Relaxed surfaces of GeBe2SiN4 (Pmn21)

Miller indices refer to the conventional cell with roughly a = 5.8 Å, b = 5.0 Å, c = 4.7 Å. A slab's termination, or an adsorbate's site, needn't be the most stable one. Unless it was free, the lattice is the bulk crystal's, which may come from another functional.

A (010) slab (12 Be, 6 Ge, 24 N and 6 Si atoms), relaxed in r2SCAN:
48
Lattice="4.7527 0 0 0 5.841 0 0 0 27.3877" pbc="T T F"
N 4.077 1.517 7.015
N 4.077 4.324 7.015
Be 2.489 1.474 7.24
Be 2.489 4.367 7.24
N 1.741 2.921 7.733
Si 4.723 2.921 7.737
N 1.853 0 7.841
Ge 4.724 0 7.758
Ge 2.394 2.921 9.539
N 4.254 2.921 9.475
Si 2.391 0 9.56
N 4.132 0 9.568
Be 4.74 1.458 10.337
Be 4.74 4.383 10.337
N 1.762 1.4 10.368
N 1.762 4.441 10.368
Be 2.374 1.46 12.015
N 4.139 1.518 11.987
N 4.139 4.323 11.987
Be 2.374 4.381 12.015
Ge 4.75 0 12.843
N 1.749 2.921 12.79
Si 4.752 2.921 12.81
N 1.863 0 12.895
Ge 2.374 2.921 14.544
N 4.239 2.921 14.493
Si 2.376 0 14.578
N 4.126 0 14.598
N 1.763 1.402 15.401
Be 4.75 1.461 15.372
N 1.763 4.439 15.401
Be 4.75 4.38 15.372
N 4.139 1.52 17.02
N 4.139 4.321 17.02
Be 2.364 1.463 17.051
Be 2.364 4.378 17.051
Ge 0.017 0 17.849
Si 0.015 2.921 17.828
N 1.755 2.921 17.819
N 1.877 0 17.913
N 4.229 2.921 19.547
Ge 2.347 2.921 19.629
Si 2.347 0 19.651
N 4.118 0 19.654
Be 0.112 1.446 20.148
Be 0.112 4.395 20.148
N 1.701 1.403 20.372
N 1.701 4.438 20.372
